Relaxed structures from a DFT study of OH adsorbed on Si-terminated tetragonal MoSi2(112) precovered with 12.1 O per nm²

They can include metastable forms and reference structures, such as a clean host or a free molecule. Learned potentials proposed many of the starting structures, and made any amorphous part.

A slab (HMo24O16Si60), relaxed in rev-vdW-DF2 with the first 48 atoms held:
101
Lattice="12.8556 0 0 -3.222 9.6417 0 0 0 25" pbc="T T F"
Si 3.178 3.18 6
Si 9.606 3.18 6
Si -0.039 6.394 6
Si 6.389 6.394 6
Si 3.172 9.608 6
Si 9.6 9.608 6
Si 5.609 2.397 6.673
Si 12.036 2.397 6.673
Si 2.392 5.611 6.673
Si 8.82 5.611 6.673
Si -0.825 8.825 6.673
Si 5.603 8.825 6.673
Mo 1.581 1.583 7.321
Mo 8.009 1.583 7.321
Mo 4.793 4.797 7.321
Mo 11.22 4.797 7.321
Mo 1.576 8.011 7.321
Mo 8.004 8.011 7.321
Si 3.982 0.769 7.968
Si 10.41 0.769 7.968
Si 0.765 3.983 7.968
Si 7.193 3.983 7.968
Si 3.977 7.197 7.968
Si 10.404 7.197 7.968
Si 3.196 3.199 8.641
Si 9.624 3.199 8.641
Si -0.02 6.413 8.641
Si 6.407 6.413 8.641
Si 3.191 9.627 8.641
Si 9.619 9.627 8.641
Mo 5.597 2.385 9.289
Mo 12.024 2.385 9.289
Mo 2.38 5.599 9.289
Mo 8.808 5.599 9.289
Mo -0.836 8.813 9.289
Mo 5.591 8.813 9.289
Si 1.57 1.571 9.937
Si 7.997 1.571 9.937
Si 4.781 4.785 9.937
Si 11.209 4.785 9.937
Si 1.564 7.999 9.937
Si 7.992 7.999 9.937
Si 4 0.787 10.609
Si 10.428 0.787 10.609
Si 0.784 4.001 10.609
Si 7.212 4.001 10.609
Si 3.995 7.215 10.609
Si 10.423 7.215 10.609
Mo 3.185 3.201 11.188
Mo 9.619 3.178 11.209
Mo -0.025 6.423 11.203
Mo 6.39 6.405 11.187
Mo 9.613 9.616 11.224
Mo 3.198 9.621 11.27
Si 5.526 2.501 11.936
Si 5.601 8.774 11.929
Si 12.02 2.373 12.014
Si 2.42 5.557 11.999
Si 8.736 5.581 12.032
Si -0.83 8.802 12.122
Si 8.167 1.599 12.493
Si 1.682 1.671 12.523
Si -1.54 4.853 12.493
Si 8.089 8.03 12.524
Si 1.62 8.086 12.545
Si 4.891 4.913 12.562
Mo 0.813 3.98 13.122
Mo 10.391 7.163 13.124
Mo 10.435 0.711 13.198
Mo 4.043 0.825 13.177
Mo 7.235 3.948 13.159
Mo 3.931 7.264 13.221
Si 6.333 0.765 14.037
Si 5.731 8.767 14.428
Si -2.825 9.075 14.523
Si 10.056 2.703 14.556
Si 2.192 5.82 14.572
O 12.248 0.777 14.669
O 9.052 4.026 14.702
O 0.478 5.53 14.697
O 4.056 9.138 14.744
O 6.515 2.276 14.937
Si -0.082 2.444 14.949
O 5.622 7.102 14.86
O 3.866 2.629 14.964
Si 6.554 5.637 14.951
Si 9.442 5.745 15.005
Si -0.903 6.501 15.003
Si -0.161 9.125 14.971
Si 2.32 3.356 15.097
O 11.32 2.984 15.587
O -1.648 9.581 15.569
O 7.972 6.118 15.722
Si 5.282 3.025 15.799
O 2.729 4.817 15.812
O 0.05 7.69 15.752
O 1.187 2.55 16.042
O 5.681 4.606 15.961
O 10.799 5.786 16.017
O 5.074 2.34 17.259
H 5.519 2.738 18.022

A slab (HMo24O16Si60), relaxed in rev-vdW-DF2 with the first 48 atoms held:
101
Lattice="12.8556 0 0 -3.222 9.6417 0 0 0 25" pbc="T T F"
Si 3.178 3.18 6
Si 9.606 3.18 6
Si -0.039 6.394 6
Si 6.389 6.394 6
Si 3.172 9.608 6
Si 9.6 9.608 6
Si 5.609 2.397 6.673
Si 12.036 2.397 6.673
Si 2.392 5.611 6.673
Si 8.82 5.611 6.673
Si -0.825 8.825 6.673
Si 5.603 8.825 6.673
Mo 1.581 1.583 7.321
Mo 8.009 1.583 7.321
Mo 4.793 4.797 7.321
Mo 11.22 4.797 7.321
Mo 1.576 8.011 7.321
Mo 8.004 8.011 7.321
Si 3.982 0.769 7.968
Si 10.41 0.769 7.968
Si 0.765 3.983 7.968
Si 7.193 3.983 7.968
Si 3.977 7.197 7.968
Si 10.404 7.197 7.968
Si 3.196 3.199 8.641
Si 9.624 3.199 8.641
Si -0.02 6.413 8.641
Si 6.407 6.413 8.641
Si 3.191 9.627 8.641
Si 9.619 9.627 8.641
Mo 5.597 2.385 9.289
Mo 12.024 2.385 9.289
Mo 2.38 5.599 9.289
Mo 8.808 5.599 9.289
Mo -0.836 8.813 9.289
Mo 5.591 8.813 9.289
Si 1.57 1.571 9.937
Si 7.997 1.571 9.937
Si 4.781 4.785 9.937
Si 11.209 4.785 9.937
Si 1.564 7.999 9.937
Si 7.992 7.999 9.937
Si 4 0.787 10.609
Si 10.428 0.787 10.609
Si 0.784 4.001 10.609
Si 7.212 4.001 10.609
Si 3.995 7.215 10.609
Si 10.423 7.215 10.609
Mo 3.182 3.198 11.19
Mo -0.024 6.426 11.188
Mo 6.38 6.408 11.186
Mo 3.189 9.617 11.248
Mo 9.624 9.606 11.217
Mo 9.64 3.194 11.3
Si -0.728 2.286 11.908
Si 5.58 8.796 11.938
Si 5.576 2.436 11.983
Si 2.391 5.544 11.984
Si 8.739 5.653 12.005
Si -0.823 8.818 12.111
Si -1.601 4.955 12.446
Si 4.867 4.895 12.531
Si 8.081 8.04 12.53
Si 1.628 8.1 12.534
Si 8.074 1.597 12.621
Si 1.683 1.709 12.581
Mo 0.725 4.038 13.134
Mo 7.207 4.005 13.117
Mo 10.398 7.211 13.133
Mo 10.431 0.701 13.165
Mo 4.047 0.83 13.2
Mo 3.932 7.24 13.222
Si 10.268 3.002 13.948
Si 6.23 0.627 14.34
Si 5.735 8.746 14.466
O 0.529 5.605 14.636
Si 2.241 5.842 14.57
Si -2.864 9.044 14.583
O -0.992 3.28 14.719
O 9.195 4.051 14.719
O 12.168 0.711 14.8
O 3.931 2.655 14.81
O 4.02 8.966 14.775
O 5.671 7.071 14.864
Si 5.589 3.209 14.974
Si 2.367 3.334 14.952
Si 6.609 5.623 15.011
Si 9.501 5.737 15.019
Si -0.869 6.546 14.989
Si -0.217 9.145 14.969
O 6.296 1.783 15.555
O -1.699 9.554 15.643
Si -0.293 2.118 15.686
O 2.748 4.772 15.742
O 8.038 6.105 15.75
O 0.073 7.726 15.761
O 1.277 2.522 15.939
O 5.741 4.538 15.987
O 10.881 5.783 16.013
O 11.789 1.889 17.091
H 11.981 2.492 17.826

A slab (HMo24O16Si60), relaxed in rev-vdW-DF2 with the first 48 atoms held:
101
Lattice="12.8556 0 0 -3.222 9.6417 0 0 0 25" pbc="T T F"
Si 3.178 3.18 6
Si 9.606 3.18 6
Si -0.039 6.394 6
Si 6.389 6.394 6
Si 3.172 9.608 6
Si 9.6 9.608 6
Si 5.609 2.397 6.673
Si 12.036 2.397 6.673
Si 2.392 5.611 6.673
Si 8.82 5.611 6.673
Si -0.825 8.825 6.673
Si 5.603 8.825 6.673
Mo 1.581 1.583 7.321
Mo 8.009 1.583 7.321
Mo 4.793 4.797 7.321
Mo 11.22 4.797 7.321
Mo 1.576 8.011 7.321
Mo 8.004 8.011 7.321
Si 3.982 0.769 7.968
Si 10.41 0.769 7.968
Si 0.765 3.983 7.968
Si 7.193 3.983 7.968
Si 3.977 7.197 7.968
Si 10.404 7.197 7.968
Si 3.196 3.199 8.641
Si 9.624 3.199 8.641
Si -0.02 6.413 8.641
Si 6.407 6.413 8.641
Si 3.191 9.627 8.641
Si 9.619 9.627 8.641
Mo 5.597 2.385 9.289
Mo 12.024 2.385 9.289
Mo 2.38 5.599 9.289
Mo 8.808 5.599 9.289
Mo -0.836 8.813 9.289
Mo 5.591 8.813 9.289
Si 1.57 1.571 9.937
Si 7.997 1.571 9.937
Si 4.781 4.785 9.937
Si 11.209 4.785 9.937
Si 1.564 7.999 9.937
Si 7.992 7.999 9.937
Si 4 0.787 10.609
Si 10.428 0.787 10.609
Si 0.784 4.001 10.609
Si 7.212 4.001 10.609
Si 3.995 7.215 10.609
Si 10.423 7.215 10.609
Mo 3.184 3.201 11.189
Mo 9.618 3.178 11.208
Mo -0.025 6.423 11.202
Mo 6.39 6.405 11.187
Mo 9.613 9.616 11.225
Mo 3.197 9.62 11.269
Si 5.525 2.504 11.937
Si 5.6 8.775 11.93
Si 12.019 2.373 12.016
Si 2.42 5.557 11.999
Si 8.738 5.581 12.033
Si -0.83 8.801 12.113
Si 8.166 1.598 12.493
Si 1.682 1.67 12.523
Si -1.54 4.853 12.493
Si 8.089 8.031 12.524
Si 1.621 8.085 12.543
Si 4.892 4.914 12.563
Mo 0.814 3.978 13.124
Mo 10.393 7.166 13.127
Mo 10.433 0.711 13.199
Mo 4.043 0.822 13.173
Mo 7.234 3.948 13.158
Mo 3.93 7.265 13.22
Si 6.333 0.77 14.038
Si 5.73 8.766 14.431
Si -2.841 9.075 14.525
Si 10.05 2.701 14.565
Si 2.189 5.821 14.572
O 12.238 0.78 14.675
O 9.05 4.027 14.701
O 0.476 5.526 14.697
O 4.054 9.14 14.743
O 6.514 2.278 14.936
O 5.618 7.101 14.858
Si -0.19 9.094 14.923
Si -0.085 2.446 14.954
O 3.859 2.618 15.002
Si 6.549 5.635 14.954
Si 9.438 5.744 15.007
Si -0.907 6.491 15.007
Si 2.318 3.358 15.101
O 11.318 2.988 15.589
O -1.653 9.583 15.559
O 7.969 6.122 15.717
Si 5.291 3.022 15.822
O 2.724 4.822 15.813
O 0.041 7.686 15.752
O 1.184 2.552 16.047
O 5.675 4.604 15.951
O 10.795 5.781 16.02
O 5.21 2.44 17.335
H 4.626 1.694 17.534

A slab (Mo24O15Si60), relaxed in rev-vdW-DF2 with the first 48 atoms held:
99
Lattice="12.8556 0 0 -3.222 9.6417 0 0 0 25" pbc="T T F"
Si 3.178 3.18 6
Si 9.606 3.18 6
Si -0.039 6.394 6
Si 6.389 6.394 6
Si 3.172 9.608 6
Si 9.6 9.608 6
Si 5.609 2.397 6.673
Si 12.036 2.397 6.673
Si 2.392 5.611 6.673
Si 8.82 5.611 6.673
Si -0.825 8.825 6.673
Si 5.603 8.825 6.673
Mo 1.581 1.583 7.321
Mo 8.009 1.583 7.321
Mo 4.793 4.797 7.321
Mo 11.22 4.797 7.321
Mo 1.576 8.011 7.321
Mo 8.004 8.011 7.321
Si 3.982 0.769 7.968
Si 10.41 0.769 7.968
Si 0.765 3.983 7.968
Si 7.193 3.983 7.968
Si 3.977 7.197 7.968
Si 10.404 7.197 7.968
Si 3.196 3.199 8.641
Si 9.624 3.199 8.641
Si -0.02 6.413 8.641
Si 6.407 6.413 8.641
Si 3.191 9.627 8.641
Si 9.619 9.627 8.641
Mo 5.597 2.385 9.289
Mo 12.024 2.385 9.289
Mo 2.38 5.599 9.289
Mo 8.808 5.599 9.289
Mo -0.836 8.813 9.289
Mo 5.591 8.813 9.289
Si 1.57 1.571 9.937
Si 7.997 1.571 9.937
Si 4.781 4.785 9.937
Si 11.209 4.785 9.937
Si 1.564 7.999 9.937
Si 7.992 7.999 9.937
Si 4 0.787 10.609
Si 10.428 0.787 10.609
Si 0.784 4.001 10.609
Si 7.212 4.001 10.609
Si 3.995 7.215 10.609
Si 10.423 7.215 10.609
Mo 3.187 3.2 11.189
Mo 9.621 3.179 11.205
Mo -0.025 6.426 11.201
Mo 6.391 6.408 11.185
Mo 9.613 9.617 11.222
Mo 3.195 9.62 11.264
Si 5.533 2.499 11.946
Si 5.6 8.778 11.931
Si 12.02 2.374 12.016
Si 2.424 5.558 12.001
Si 8.742 5.584 12.025
Si -0.827 8.806 12.126
Si 8.157 1.603 12.504
Si 1.68 1.676 12.524
Si -1.543 4.857 12.492
Si 8.09 8.031 12.525
Si 1.622 8.091 12.549
Si 4.902 4.912 12.57
Mo 0.807 3.983 13.117
Mo 7.244 3.955 13.148
Mo 10.393 7.167 13.12
Mo 10.434 0.711 13.197
Mo 4.045 0.829 13.18
Mo 3.935 7.264 13.217
Si 6.334 0.768 14.058
Si 5.732 8.765 14.433
Si -2.819 9.073 14.529
Si 10.051 2.699 14.566
Si 2.191 5.82 14.574
O 12.252 0.776 14.665
O 9.058 4.03 14.694
O 0.478 5.53 14.69
O 4.052 9.118 14.733
Si -0.082 2.444 14.948
O 3.863 2.609 14.942
O 5.622 7.1 14.854
O 6.539 2.238 14.968
Si 6.55 5.63 14.958
Si 9.444 5.745 15.004
Si -0.901 6.503 15
Si -0.148 9.134 14.987
Si 2.332 3.345 15.087
O 11.321 2.982 15.587
O -1.642 9.579 15.574
O 7.975 6.122 15.71
O 0.056 7.689 15.75
O 2.724 4.811 15.802
Si 5.292 2.959 15.93
O 5.676 4.576 15.925
O 1.189 2.549 16.032
O 10.803 5.787 16.013
